Relaxed structures from a DFT study of these cases:
- an O vacancy with added Se near the interface of amorphous SiO2 on amorphous InGaZnO4 (model 2)
- an O vacancy near the interface of amorphous SiO2 on amorphous InGaZnO4 (model 2)

They can include metastable forms and reference structures, such as a clean host or a free molecule. Learned potentials proposed many of the starting structures, and made any amorphous part.

A periodic cell (Ga20In20O149SeSi35Zn20, charge +3, net moment 1 μB), relaxed in r2SCAN:
245
Lattice="11 0 0 0 11 0 0 0 26.7144" pbc="T T T"
O 4.773 3.177 0.031
In 0.072 9.029 0.047
In 8.45 5.832 0.083
O 3.545 9.061 0.108
Zn 9.061 1.218 0.216
O 7.048 1.51 0.225
Zn 10.788 3.539 0.579
O 7.25 4.021 0.603
O 6.707 6.932 0.732
Zn 5.918 0.187 0.89
O 6.823 9.505 0.888
O 9.778 10.59 1.022
Ga 2.593 10.512 1.068
Zn 2.732 7.564 1.215
O 9.785 7.845 1.277
Zn 2.392 2.545 1.681
O 3.994 6.218 1.699
O 4.274 0.05 1.756
O 9.628 2.434 1.811
O 1.499 9.18 1.809
O 1.084 4.087 1.985
O 1.662 0.839 2.149
O 9.146 5.368 2.077
In 8.485 9.197 2.234
Zn 10.772 6.58 2.311
Zn 10.622 0.719 2.445
In 7.958 3.463 2.563
In 5.763 6.638 2.576
O 1.535 6.842 2.944
O 3.46 3.264 3.069
In 2.855 5.231 3.154
O 6.659 2.033 3.345
O 7.507 7.64 3.44
Ga 4.648 10.229 3.394
O 9.067 10.805 3.468
Ga 1.708 8.594 3.617
In 0.11 3.571 3.732
O 6.822 5.086 3.653
O 3.619 8.731 3.693
O 6.461 10.178 3.728
Ga 8.563 6.01 3.81
Zn 4.867 2.377 3.96
Zn 2 0.83 4.234
O 0.195 1.588 4.193
O 3.952 0.582 4.445
Ga 7.37 0.691 4.395
O 9.216 4.089 4.36
O 10.117 6.795 4.399
O 4.489 6.227 4.453
O 0.981 9.999 4.62
O 1.584 4.642 5.036
Zn 10.126 -0.001 5.142
Zn 6.961 8.657 5.105
Ga 5.822 5.165 5.323
Ga 3.786 7.681 5.465
O 1.878 7.774 5.546
O 8.704 1.319 5.552
O 4.691 3.609 5.592
Ga 2.845 3.6 6.018
In 0.331 6.332 6.027
O 5.105 8.974 5.95
O 8.464 9.555 5.998
O 2.395 1.793 6.131
O 6.249 0.942 6.156
O 6.737 6.795 6.174
In 9.051 3.264 6.316
O 7.121 4.301 6.428
In 4.396 10.99 6.431
Ga 1.175 9.46 6.455
O 0.04 10.957 6.905
O 9.595 5.362 7.035
Zn 6.132 2.726 7.068
O 4.026 6.672 7.127
Zn 7.926 0.435 7.208
O 2.769 9.868 7.249
Ga 0.948 1.505 7.284
O 10.915 3.013 7.266
Ga 7.814 5.859 7.367
Zn 5.612 7.749 7.517
O 10.97 8.327 7.48
Ga 9.184 8.883 7.509
O 2.867 4.049 7.797
O 8.073 2.282 8.017
O 1.108 6.095 8.136
Ga 2.962 5.843 8.341
Zn 10.926 4.547 8.431
O 4.494 0.601 8.482
O 8.395 7.497 8.458
Zn 3.466 2.449 8.749
O 8.474 10.208 8.671
O 5.494 3.125 8.84
O 1.776 1.435 8.935
O 5.488 8.822 9.024
O 7.057 5.56 9.115
In 3.555 9.71 9.159
Ga 0.664 7.771 9.267
O 2.578 7.735 9.621
Ga 8.654 2.691 9.691
O 9.428 4.425 9.875
Ga 5.652 4.645 9.861
Ga 8.7 6.287 9.942
Zn 9.973 10.66 9.88
O 3.869 5.44 10.033
In 5.532 1.283 10.138
O 10.077 1.582 10.061
In 7.212 9.075 10.1
O 0.515 9.525 10.065
Ga 0.815 2.075 10.332
O 10.519 6.785 10.387
O 1.213 3.898 10.51
O 3.971 2.644 10.785
O 7.4 2.037 10.901
O 3.441 10.591 11.021
Ga 2.909 4.199 11.229
Zn 10.873 5.046 11.268
Ga 3.304 7.172 11.277
O 7.898 7.343 11.307
O 6.141 10.559 11.282
O 8.801 9.98 11.39
O 5.977 4.692 11.71
O 5.027 7.717 11.777
In 1.502 10.239 11.802
O 1.159 1.308 11.916
O 2.351 5.855 12.251
In 7.683 0.557 12.379
Zn 5.154 3.111 12.449
O 2.571 8.489 12.495
In 4.53 9.631 12.53
In 6.455 6.471 12.675
In 9.183 8.529 12.827
O 3.281 3.564 12.987
O 6.046 1.7 13.307
Se 9.514 5.154 13.252
Zn 1.193 7.377 13.413
O 0.149 9.244 13.391
O 10.298 6.778 13.518
In 1.808 2.096 13.745
O 1.923 0.012 13.996
O 8.418 10.559 14.035
O 7.718 7.561 14.057
O 5.28 10.39 14.242
O 10.891 2.595 14.328
In 3.139 5.218 14.282
O 5.09 6.192 14.36
Si 5.398 0.937 14.615
Si 0.804 10.092 14.683
O 3.933 1.607 14.961
Si 9.967 3.569 15.132
O 1.944 6.679 15.14
O 2.372 3.6 15.378
O 10.627 10.863 15.424
O 8.527 2.919 15.543
Si 9.063 10.488 15.533
Si 7.968 7.624 15.688
O 3.962 8.236 15.676
O 6.333 1.346 15.85
Si 5.063 7.063 15.779
O 1.445 9.103 15.755
O 8.835 8.946 15.994
Si 3.408 2.622 16.146
Si 2.428 7.906 16.135
O 10.543 4.541 16.276
O 8.757 6.371 16.316
O 6.466 7.628 16.285
Si 7.708 1.847 16.517
O 8.552 0.492 16.67
O 4.707 3.415 16.65
O 4.404 5.981 16.791
O 2.554 1.809 17.203
Si 9.731 5.53 17.31
Si 4.894 4.687 17.628
O 2.361 7.708 17.711
O 7.446 2.475 17.963
O 6.434 4.891 17.989
O 10.654 6.467 18.23
O 8.948 4.586 18.344
O 0.476 0.798 18.391
Si 1.797 1.741 18.623
Si 7.535 3.92 18.687
O 3.97 4.434 18.9
O 1.345 3.187 19.192
Si 2.594 7.904 19.303
O 9.824 9.735 19.366
Si 10.758 0.049 19.64
O 2.866 1.041 19.614
O 3.087 9.389 19.681
O 3.714 6.872 19.802
Si 10.903 6.605 19.853
O 1.218 7.515 20.039
O 7.272 3.803 20.253
Si 3.84 5.337 20.253
O 9.828 1.127 20.431
O 0.079 5.116 20.485
Si 2.581 10.703 20.486
Si 1.209 3.954 20.624
O 9.716 7.425 20.595
O 0.979 10.598 20.62
Si 9.274 8.977 20.733
O 2.579 4.722 21.032
O 5.189 5.27 21.082
O 7.681 9.031 21.066
Si 6.472 4.42 21.522
O 0.949 2.806 21.739
Si 9.346 0.596 21.893
O 9.821 9.994 21.936
O 3.239 10.899 21.927
O 7.728 0.534 21.999
O 5.914 3.152 22.346
O 7.394 5.449 22.314
O 5.584 9.895 22.321
Si 7.178 10.011 22.285
O 10.019 1.536 23.017
Si 4.371 10.675 23.037
Si 0.468 2.258 23.177
O 9.675 4.996 23.409
O 8.88 7.417 23.412
Si 8.32 5.886 23.548
O 4.966 1.046 23.655
Si 5.357 2.603 23.729
O 7.772 9.706 23.775
O 1.395 1.206 24.025
O 3.989 3.358 24.24
O 0.541 3.486 24.216
O 0.991 6.016 24.29
O 3.747 9.829 24.26
Si 8.863 8.689 24.408
Si 10.835 4.896 24.495
O 6.51 2.893 24.842
O 3.295 7.276 24.849
O 7.606 5.643 24.95
O 10.275 9.275 24.885
Si 4.007 8.655 25.324
Si 2.095 6.35 25.417
O 5.609 8.417 25.416
Si 1.221 1.259 25.643
Si 3.486 3.512 25.759
O 8.188 8.168 25.823
O 2.744 4.928 25.982
O 10.283 4.925 26.047
O 10.812 1.842 26.197
O 2.41 2.327 26.277
O 1.527 10.797 26.269
Si 6.394 2.962 26.448
Si 6.741 8.271 26.527
O 1.339 7.156 26.609

A periodic cell (Ga20In20O149SeSi35Zn20, charge +1, net moment 1 μB), relaxed in r2SCAN:
245
Lattice="11 0 0 0 11 0 0 0 26.7144" pbc="T T T"
O 4.79 3.176 0.009
In 0.039 9.029 0.016
In 8.493 5.886 0.129
O 3.537 9.054 0.094
Zn 9.073 1.164 0.221
O 7.055 1.512 0.194
Zn 10.777 3.522 0.595
O 7.26 4.034 0.594
O 6.704 6.952 0.714
O 6.824 9.524 0.885
Zn 5.942 0.222 0.953
O 9.787 10.53 0.956
Ga 2.578 10.51 1.063
Zn 2.718 7.566 1.219
O 9.755 7.768 1.216
O 4.267 0.039 1.74
Zn 2.399 2.535 1.713
O 3.998 6.234 1.694
O 9.609 2.415 1.791
O 1.482 9.166 1.791
O 1.082 4.073 1.993
O 1.665 0.831 2.127
O 9.148 5.338 2.094
In 8.525 9.214 2.208
Zn 10.764 6.574 2.325
Zn 10.614 0.704 2.409
In 7.95 3.449 2.563
In 5.766 6.656 2.574
O 1.532 6.835 2.935
O 3.532 3.294 3.013
In 2.866 5.232 3.159
O 6.653 1.993 3.3
O 7.517 7.638 3.424
Ga 4.613 10.232 3.391
O 8.988 10.788 3.49
O 6.807 5.083 3.648
Ga 1.693 8.591 3.611
In 0.103 3.575 3.75
O 3.596 8.726 3.68
O 6.407 10.161 3.725
Ga 8.552 6 3.817
Zn 4.88 2.367 3.973
Zn 1.977 0.818 4.209
O 0.21 1.611 4.222
Ga 7.416 0.646 4.338
O 3.918 0.594 4.426
O 9.2 4.091 4.364
O 4.481 6.239 4.449
O 10.112 6.795 4.388
O 0.976 9.998 4.605
O 1.593 4.641 5.035
Zn 10.133 0.076 5.099
Zn 6.936 8.669 5.084
Ga 5.809 5.171 5.324
Ga 3.765 7.685 5.468
O 1.86 7.771 5.539
O 8.672 1.35 5.553
O 4.676 3.619 5.583
O 5.071 8.979 5.949
Ga 2.839 3.599 6.037
In 0.316 6.339 6.033
O 6.211 0.953 6.144
O 8.37 9.566 6.052
O 2.424 1.786 6.177
O 6.721 6.797 6.167
In 9.035 3.258 6.326
In 4.359 0.014 6.421
O 7.105 4.305 6.43
Ga 1.145 9.47 6.446
O 0.019 10.957 6.9
O 9.584 5.36 7.031
Zn 6.129 2.716 7.063
O 4.014 6.672 7.126
Zn 7.895 0.419 7.176
O 2.743 9.867 7.243
Ga 0.94 1.494 7.284
O 10.913 3.01 7.262
Ga 7.8 5.864 7.365
Zn 5.6 7.766 7.508
O 10.946 8.323 7.467
Ga 9.161 8.895 7.518
O 2.851 4.059 7.813
O 8.059 2.275 8.029
O 1.092 6.098 8.143
Ga 2.952 5.855 8.35
Zn 10.921 4.54 8.425
O 4.476 0.596 8.484
O 8.388 7.49 8.46
Zn 3.451 2.437 8.744
O 8.464 10.218 8.692
O 5.47 3.132 8.827
O 1.758 1.428 8.945
O 5.47 8.807 9.039
O 7.056 5.549 9.117
In 3.541 9.71 9.153
Ga 0.65 7.772 9.263
O 2.568 7.725 9.62
Ga 8.645 2.699 9.695
O 9.434 4.431 9.875
Ga 5.645 4.642 9.859
Ga 8.694 6.285 9.938
Zn 9.966 10.664 9.881
O 3.864 5.443 10.04
In 5.548 1.284 10.114
O 10.062 1.587 10.081
In 7.205 9.082 10.106
O 0.511 9.526 10.057
Ga 0.802 2.069 10.343
O 10.51 6.801 10.409
O 1.208 3.889 10.528
O 3.966 2.631 10.787
O 7.39 2.069 10.918
O 3.429 10.582 11.026
Ga 2.913 4.186 11.224
Zn 10.875 5.058 11.265
Ga 3.304 7.171 11.275
O 7.895 7.333 11.315
O 6.149 10.569 11.299
O 8.814 9.981 11.412
O 5.96 4.685 11.714
O 5.022 7.709 11.799
In 1.496 10.223 11.8
O 1.136 1.293 11.929
O 2.349 5.849 12.257
In 7.707 0.571 12.38
Zn 5.157 3.083 12.433
O 2.565 8.479 12.503
In 4.542 9.639 12.524
In 6.454 6.461 12.679
In 9.199 8.489 12.801
O 3.276 3.547 12.99
O 6.073 1.713 13.343
Se 9.491 5.107 13.258
Zn 1.186 7.357 13.402
O 0.152 9.23 13.42
O 10.301 6.742 13.528
In 1.811 2.094 13.736
O 1.926 0.016 14.021
O 7.73 7.562 14.073
O 8.401 10.582 14.071
In 3.144 5.228 14.253
O 5.261 10.396 14.262
O 10.91 2.57 14.386
O 5.096 6.192 14.393
Si 5.409 0.938 14.629
Si 0.808 10.089 14.698
O 3.947 1.623 14.972
Si 9.962 3.568 15.129
O 1.951 6.685 15.153
O 2.388 3.631 15.393
O 10.631 10.854 15.448
Si 9.065 10.491 15.546
O 8.524 2.918 15.561
Si 7.973 7.636 15.696
O 3.969 8.246 15.703
Si 5.07 7.073 15.797
O 1.455 9.118 15.789
O 6.33 1.332 15.887
O 8.837 8.952 16.029
Si 3.426 2.649 16.139
Si 2.431 7.909 16.14
O 10.531 4.539 16.284
O 8.748 6.38 16.348
O 6.473 7.646 16.301
Si 7.713 1.84 16.529
O 8.567 0.494 16.699
O 4.728 3.436 16.656
O 4.429 6.013 16.844
O 2.586 1.835 17.211
Si 9.732 5.53 17.316
Si 4.909 4.699 17.641
O 2.366 7.703 17.722
O 7.46 2.475 17.98
O 6.448 4.893 18.019
O 10.671 6.46 18.232
O 0.502 0.807 18.38
O 8.96 4.594 18.371
Si 1.819 1.754 18.617
Si 7.55 3.916 18.703
O 3.983 4.432 18.912
O 1.358 3.194 19.196
Si 2.603 7.902 19.306
O 9.844 9.742 19.343
Si 10.776 0.056 19.622
O 2.882 1.046 19.612
O 3.1 9.388 19.687
O 3.72 6.873 19.821
Si 10.914 6.607 19.851
O 1.227 7.519 20.049
O 7.285 3.79 20.27
Si 3.852 5.335 20.262
O 9.845 1.137 20.406
O 0.092 5.122 20.492
Si 2.595 10.709 20.483
Si 1.219 3.956 20.63
O 9.722 7.434 20.578
O 0.993 10.603 20.608
Si 9.283 8.988 20.71
O 2.59 4.721 21.041
O 7.689 9.05 21.034
O 5.204 5.266 21.087
Si 6.467 4.389 21.536
O 0.956 2.801 21.733
Si 9.354 0.608 21.867
O 9.831 10.008 21.904
O 3.257 10.912 21.92
O 7.735 0.549 21.953
O 5.878 3.112 22.324
O 5.597 9.905 22.304
Si 7.192 10.026 22.263
O 7.38 5.388 22.366
O 10.019 1.544 22.995
Si 4.38 10.667 23.038
Si 0.471 2.259 23.176
O 9.69 5.026 23.414
O 8.803 7.423 23.368
Si 8.315 5.881 23.575
O 4.976 1.029 23.676
Si 5.353 2.592 23.735
O 7.806 9.742 23.741
O 1.397 1.207 24.013
O 3.984 3.346 24.232
O 0.539 3.492 24.2
O 3.74 9.801 24.229
O 1.014 6.006 24.278
Si 8.87 8.687 24.38
Si 10.846 4.904 24.505
O 6.519 2.912 24.821
O 3.317 7.261 24.835
O 10.317 9.188 24.808
O 7.644 5.652 24.993
Si 4.009 8.648 25.321
Si 2.11 6.346 25.414
O 5.614 8.438 25.401
Si 1.229 1.257 25.64
Si 3.492 3.504 25.76
O 8.179 8.213 25.796
O 2.759 4.924 25.973
O 10.305 4.923 26.053
O 10.818 1.841 26.177
O 1.543 10.791 26.239
O 2.419 2.323 26.262
Si 6.415 2.973 26.438
Si 6.742 8.299 26.523
O 1.349 7.155 26.59

A periodic cell (Ga20In20O149SeSi35Zn20), relaxed in r2SCAN:
245
Lattice="11 0 0 0 11 0 0 0 26.7144" pbc="T T T"
O 4.77 3.17 0.003
In 0.009 9.024 0.038
O 3.507 9.047 0.11
Zn 9.046 1.151 0.234
O 7.026 1.499 0.203
In 8.471 5.872 0.151
Zn 10.744 3.507 0.604
O 7.236 4.019 0.601
O 6.699 6.955 0.735
O 6.798 9.525 0.905
Zn 5.927 0.231 1.024
O 9.759 10.523 0.98
Ga 2.549 10.503 1.084
Zn 2.677 7.558 1.23
O 9.721 7.762 1.235
Zn 2.364 2.522 1.718
O 3.966 6.231 1.687
O 4.237 0.026 1.772
O 9.568 2.404 1.795
O 1.448 9.159 1.806
O 1.047 4.057 1.997
O 1.637 0.822 2.147
O 9.123 5.322 2.11
In 8.49 9.208 2.236
Zn 10.58 0.698 2.432
Zn 10.723 6.569 2.354
In 7.907 3.424 2.582
In 5.729 6.651 2.58
O 1.5 6.825 2.93
O 3.535 3.298 2.966
In 2.836 5.221 3.163
O 6.612 1.958 3.313
O 7.484 7.623 3.438
Ga 4.573 10.221 3.427
O 8.949 10.78 3.519
O 6.761 5.062 3.628
Ga 1.653 8.574 3.635
O 3.553 8.718 3.697
O 6.371 10.147 3.738
In 0.061 3.581 3.757
Ga 8.509 5.977 3.833
Zn 4.832 2.353 3.981
O 0.169 1.614 4.219
Zn 1.933 0.812 4.252
Ga 7.368 0.63 4.397
O 9.156 4.075 4.374
O 4.425 6.226 4.435
O 10.075 6.77 4.404
O 3.88 0.585 4.461
O 0.931 9.992 4.617
O 1.552 4.628 5.022
Zn 10.098 0.087 5.125
Zn 6.898 8.654 5.105
Ga 5.743 5.131 5.303
Ga 3.724 7.671 5.484
O 1.81 7.755 5.538
O 8.642 1.349 5.582
O 4.601 3.604 5.562
Ga 2.778 3.583 6.048
O 5.037 8.968 5.959
In 0.257 6.336 6.079
O 6.641 6.747 6.109
O 8.319 9.57 6.079
O 6.194 0.911 6.172
O 2.361 1.771 6.201
In 9.028 3.255 6.359
O 7.056 4.244 6.377
Ga 1.091 9.48 6.463
In 4.327 10.994 6.459
O 10.993 10.984 6.916
O 9.529 5.352 7.042
Zn 6.141 2.665 7.114
O 3.984 6.674 7.12
Zn 7.903 0.402 7.24
Ga 0.891 1.523 7.349
O 10.903 3.062 7.291
Ga 7.718 5.814 7.307
O 2.7 9.83 7.25
Zn 5.59 7.75 7.522
O 10.892 8.332 7.46
Ga 9.089 8.857 7.547
O 2.781 4.067 7.804
O 8.061 2.27 8.042
O 1.054 6.114 8.151
Ga 2.912 5.862 8.341
O 8.214 7.444 8.35
O 4.388 0.557 8.502
Zn 10.906 4.551 8.553
Zn 3.391 2.46 8.775
O 5.379 3.045 8.814
O 8.457 10.164 8.755
O 1.661 1.536 9.022
O 6.988 5.426 9.039
O 5.449 8.802 9.05
In 3.495 9.669 9.174
Ga 0.639 7.804 9.274
O 2.576 7.719 9.635
Ga 8.568 2.681 9.749
Ga 5.557 4.566 9.823
Ga 8.636 6.21 9.81
O 9.396 4.413 9.886
O 3.819 5.437 9.969
Zn 9.948 10.616 9.988
O 0.593 9.575 10.068
In 5.34 1.156 10.25
O 9.98 1.564 10.184
O 10.327 6.968 10.246
In 7.163 9.002 10.2
Ga 0.703 2.142 10.457
O 7.253 1.95 10.834
O 3.862 2.666 10.781
O 1.038 3.973 10.754
O 3.562 10.631 11.036
Ga 3.505 7.127 11.234
O 7.851 7.19 11.194
Ga 2.834 4.202 11.299
O 6.195 10.51 11.363
O 8.833 9.833 11.485
O 5.764 4.659 11.66
Zn 10.55 5.007 11.716
O 5.204 7.666 11.81
In 1.598 10.252 11.837
O 1.152 1.279 11.964
O 2.665 5.845 12.296
In 7.757 0.592 12.377
In 9.547 8.055 12.384
O 2.721 8.498 12.434
Zn 5.115 3.062 12.483
In 4.635 9.565 12.581
In 6.638 6.251 12.722
O 10.787 6.505 12.882
O 3.221 3.466 13.044
Se 8.588 4.146 13.063
O 6.012 1.664 13.342
Zn 1.383 7.352 13.335
O 0.227 9.243 13.364
In 1.761 2.075 13.823
O 8.042 7.45 13.898
O 1.99 10.995 14.043
O 8.318 0.017 14.208
O 10.895 2.661 14.339
In 3.212 5.172 14.29
O 5.272 10.36 14.318
O 5.139 6.176 14.374
Si 5.439 0.903 14.677
Si 0.823 10.072 14.669
O 3.984 1.609 15.029
Si 9.747 3.535 14.976
O 2.026 6.659 15.14
O 10.685 10.927 15.393
O 2.398 3.622 15.464
Si 8.092 7.685 15.511
Si 9.111 10.573 15.515
O 3.982 8.271 15.629
Si 5.153 7.161 15.702
O 8.56 2.765 15.789
O 8.996 8.977 15.798
O 1.436 9.084 15.78
O 6.323 1.265 15.978
O 10.352 4.654 16.009
O 6.544 7.887 15.958
Si 2.465 7.905 16.102
Si 3.493 2.671 16.161
O 8.627 6.481 16.444
O 4.783 3.558 16.56
Si 7.719 1.694 16.666
O 8.586 0.347 16.841
O 4.687 6.17 16.893
Si 9.67 5.508 17.207
O 2.74 1.857 17.3
Si 4.989 4.767 17.608
O 2.451 7.681 17.687
O 7.429 2.34 18.123
O 6.489 4.809 18.129
O 10.661 6.377 18.16
O 8.998 4.481 18.266
O 0.576 0.783 18.363
Si 1.874 1.751 18.637
Si 7.616 3.821 18.738
O 3.93 4.524 18.789
O 1.36 3.177 19.197
Si 2.615 7.899 19.273
O 9.862 9.729 19.308
Si 10.802 0.039 19.58
O 2.894 1.056 19.688
O 3.093 9.392 19.659
Si 10.905 6.58 19.764
O 3.714 6.899 19.881
O 1.204 7.519 19.952
Si 3.862 5.332 20.199
O 7.45 3.789 20.338
O 9.867 1.121 20.365
O 0.117 5.126 20.475
O 9.716 7.411 20.51
Si 2.591 10.686 20.493
Si 1.236 3.956 20.617
O 0.989 10.581 20.603
Si 9.29 8.966 20.662
O 2.63 4.69 21.008
O 5.252 5.198 20.952
O 7.695 9.028 21.007
Si 6.509 4.383 21.514
O 0.964 2.819 21.742
Si 9.365 0.587 21.819
O 7.744 0.533 21.908
O 9.828 9.984 21.869
O 3.238 10.842 21.944
Si 7.203 10.012 22.232
O 5.892 3.127 22.322
O 5.607 9.894 22.296
O 7.314 5.434 22.399
O 10.02 1.522 22.956
Si 4.391 10.65 23.038
Si 0.459 2.252 23.164
O 9.64 5.008 23.428
O 8.808 7.421 23.389
O 4.976 1.033 23.639
Si 8.283 5.892 23.593
Si 5.351 2.595 23.721
O 7.808 9.744 23.719
O 1.378 1.204 24.017
O 3.977 3.338 24.226
O 0.495 3.476 24.204
O 0.976 5.993 24.282
O 3.766 9.813 24.259
Si 8.86 8.697 24.386
Si 10.807 4.889 24.509
O 6.508 2.902 24.823
O 3.274 7.273 24.834
O 10.304 9.202 24.824
O 7.619 5.673 25.017
Si 3.989 8.644 25.341
Si 2.078 6.343 25.412
O 5.589 8.405 25.427
Si 1.207 1.252 25.643
Si 3.474 3.499 25.751
O 8.159 8.242 25.803
O 2.743 4.922 25.956
O 10.274 4.909 26.06
O 10.793 1.828 26.185
O 2.394 2.325 26.258
O 1.525 10.791 26.251
Si 6.394 2.961 26.439
Si 6.728 8.301 26.541
O 1.315 7.146 26.591

A periodic cell (Ga20In20O149SeSi35Zn20), relaxed in r2SCAN:
245
Lattice="11 0 0 0 11 0 0 0 26.7144" pbc="T T T"
In 8.418 5.826 0.116
In 10.981 9.034 0.051
Zn 9.006 1.155 0.221
O 6.972 1.479 0.162
O 3.513 9.046 0.163
Zn 10.71 3.51 0.605
O 7.22 3.987 0.551
O 6.711 6.938 0.75
O 6.774 9.51 0.902
Zn 5.886 0.206 1
O 9.726 10.536 0.974
Ga 2.526 10.519 1.099
Zn 2.65 7.562 1.244
O 9.705 7.784 1.258
Zn 2.33 2.54 1.722
O 3.945 6.229 1.677
O 4.208 0.057 1.787
O 9.521 2.404 1.776
O 1.412 9.18 1.807
O 1.001 4.071 2.009
O 9.077 5.322 2.095
O 1.601 0.84 2.153
In 8.47 9.217 2.243
Zn 10.697 6.558 2.338
Zn 10.545 0.717 2.43
In 7.873 3.434 2.567
In 5.703 6.657 2.579
O 1.475 6.835 2.927
O 3.504 3.311 2.968
In 2.815 5.233 3.168
O 6.58 1.983 3.324
O 7.453 7.635 3.443
Ga 4.541 10.251 3.447
O 8.92 10.803 3.513
O 6.73 5.065 3.629
Ga 1.609 8.592 3.627
O 3.515 8.743 3.682
O 6.342 10.175 3.737
In 0.034 3.599 3.782
Ga 8.475 5.983 3.822
Zn 4.801 2.374 3.998
O 0.131 1.628 4.23
Zn 1.896 0.827 4.253
Ga 7.342 0.65 4.389
O 9.115 4.071 4.373
O 4.409 6.248 4.41
O 10.051 6.754 4.391
O 3.84 0.612 4.475
O 0.895 10.012 4.614
O 1.524 4.641 5.042
Zn 10.062 0.087 5.13
Zn 6.859 8.673 5.097
Ga 5.706 5.136 5.308
Ga 3.697 7.707 5.442
O 1.777 7.781 5.523
O 8.597 1.336 5.606
O 4.553 3.627 5.571
O 5.002 9.009 5.942
Ga 2.743 3.593 6.079
In 0.237 6.347 6.068
O 6.617 6.741 6.106
O 8.293 9.569 6.06
O 6.141 0.96 6.211
O 2.334 1.777 6.238
In 8.975 3.243 6.359
O 7.007 4.234 6.399
In 4.273 0.064 6.495
Ga 1.069 9.484 6.457
O 10.952 10.969 6.923
O 9.513 5.333 7.036
O 3.944 6.688 7.042
Zn 7.825 0.395 7.248
Zn 6.103 2.684 7.232
O 10.863 3.038 7.271
Ga 7.7 5.808 7.3
O 2.668 9.868 7.257
Ga 0.851 1.501 7.372
O 10.861 8.316 7.434
Zn 5.542 7.751 7.477
Ga 9.057 8.857 7.53
O 2.778 4.088 7.835
O 8.014 2.269 8.085
O 1.05 6.101 8.14
Ga 2.934 5.898 8.328
O 8.223 7.421 8.327
Zn 10.886 4.537 8.498
O 4.373 0.608 8.569
O 8.392 10.153 8.735
Zn 3.307 2.499 8.842
O 5.374 3.051 8.967
O 7.063 5.348 9.048
O 5.427 8.785 9.012
O 1.594 1.508 9.053
Ga 0.634 7.784 9.229
In 3.517 9.694 9.161
O 2.544 7.758 9.604
Ga 8.556 2.693 9.77
O 4.024 5.678 9.836
Ga 8.645 6.198 9.783
O 9.443 4.397 9.927
Ga 5.566 4.632 9.888
Zn 9.883 10.625 9.949
O 0.48 9.526 10.035
O 9.939 1.551 10.167
In 7.088 9.011 10.204
O 10.357 6.916 10.255
In 5.226 1.29 10.408
Ga 0.666 2.085 10.521
O 3.662 2.642 10.807
O 1.046 3.888 10.88
O 7.287 2.064 11.019
O 3.5 10.609 11.045
Ga 3.61 7.076 11.139
O 7.883 7.218 11.138
O 6.118 10.581 11.335
O 8.79 9.802 11.448
Zn 10.641 5.055 11.601
Ga 2.771 3.955 11.656
O 5.797 4.724 11.728
In 1.559 10.135 11.744
O 5.25 7.811 11.775
O 0.97 1.116 12.01
O 2.946 5.725 12.302
In 9.658 8.032 12.288
In 7.718 0.393 12.429
O 2.736 8.365 12.376
Zn 6.758 3.277 12.58
In 6.631 6.468 12.692
In 4.509 9.628 12.652
O 10.886 6.457 12.867
Se 8.579 4.62 13.214
Zn 1.571 7.087 13.3
O 0.259 9.188 13.279
O 2.838 3.359 13.401
O 6.223 1.704 13.504
O 8.111 7.727 13.793
In 1.416 1.829 13.928
O 2.24 10.755 13.904
O 10.576 2.719 14.112
O 8.629 0.155 14.174
In 3.57 5.03 14.303
O 5.482 10.373 14.255
O 5.341 6.248 14.43
Si 1.031 9.893 14.545
Si 5.614 0.886 14.787
Si 9.628 3.577 15.011
O 2.283 6.441 15.142
O 4.189 1.517 15.247
O 0.035 10.942 15.26
Si 8.226 7.883 15.405
Si 9.437 10.663 15.437
O 8.389 2.841 15.747
Si 5.368 7.247 15.748
O 4.096 8.244 15.665
O 1.496 8.832 15.655
O 9.234 9.084 15.748
O 1.808 2.547 15.793
O 6.695 8.114 15.905
O 6.521 1.046 16.131
O 10.283 4.582 16.114
Si 2.598 7.748 16.07
Si 3.308 2.426 16.232
O 4.072 3.962 16.205
O 8.729 6.598 16.234
Si 7.908 1.624 16.71
O 9.018 0.465 16.773
O 5.152 6.243 16.997
Si 9.542 5.573 17.171
Si 4.771 4.762 17.485
O 2.565 7.56 17.658
O 3.302 1.949 17.764
O 6.062 3.975 17.953
O 8.543 4.754 18.135
O 7.815 2.174 18.226
O 10.554 6.346 18.169
O 0.816 0.81 18.429
Si 7.478 3.681 18.677
O 3.703 4.833 18.668
Si 2.089 1.796 18.823
Si 2.614 7.957 19.224
O 1.454 3.216 19.264
O 9.903 9.803 19.276
O 3.031 9.492 19.491
Si 10.893 0.083 19.568
Si 10.884 6.617 19.741
O 1.173 7.579 19.828
O 2.913 1.116 20.047
O 3.695 7.069 20.012
Si 3.837 5.477 20.157
O 9.96 1.176 20.346
O 7.391 3.776 20.277
O 0.151 5.183 20.473
O 9.725 7.475 20.499
Si 9.315 9.038 20.628
O 0.98 10.527 20.649
Si 2.577 10.627 20.567
Si 1.289 4.033 20.654
O 5.299 5.261 20.733
O 2.679 4.785 21.038
O 7.717 9.1 20.97
Si 6.48 4.44 21.436
Si 9.405 0.646 21.786
O 1.002 2.919 21.793
O 7.782 0.594 21.883
O 9.833 10.037 21.854
O 3.191 10.484 22.024
Si 7.252 10.069 22.22
O 5.787 3.264 22.288
O 7.312 5.474 22.318
O 5.661 9.928 22.324
O 10.042 1.577 22.937
Si 4.405 10.623 23.053
Si 0.473 2.306 23.183
O 9.613 5.021 23.419
O 8.781 7.438 23.372
O 4.859 1.115 23.455
Si 8.252 5.908 23.552
Si 5.265 2.652 23.661
O 7.851 9.79 23.711
O 1.383 1.244 24.026
O 3.908 3.381 24.218
O 0.479 3.51 24.245
O 0.931 6.035 24.286
Si 8.861 8.705 24.38
O 3.891 9.917 24.4
Si 10.773 4.92 24.512
O 6.433 2.873 24.775
O 3.208 7.351 24.819
O 10.311 9.184 24.825
O 7.566 5.673 24.966
Si 2.039 6.391 25.407
Si 3.992 8.658 25.39
O 5.572 8.316 25.454
Si 1.193 1.274 25.652
Si 3.433 3.542 25.752
O 8.15 8.241 25.792
O 2.72 4.975 25.949
O 10.236 4.928 26.063
O 10.769 1.831 26.185
O 2.357 2.371 26.275
O 1.528 10.813 26.253
Si 6.349 2.943 26.396
Si 6.728 8.277 26.547
O 1.283 7.169 26.604
O 4.738 3.198 26.698
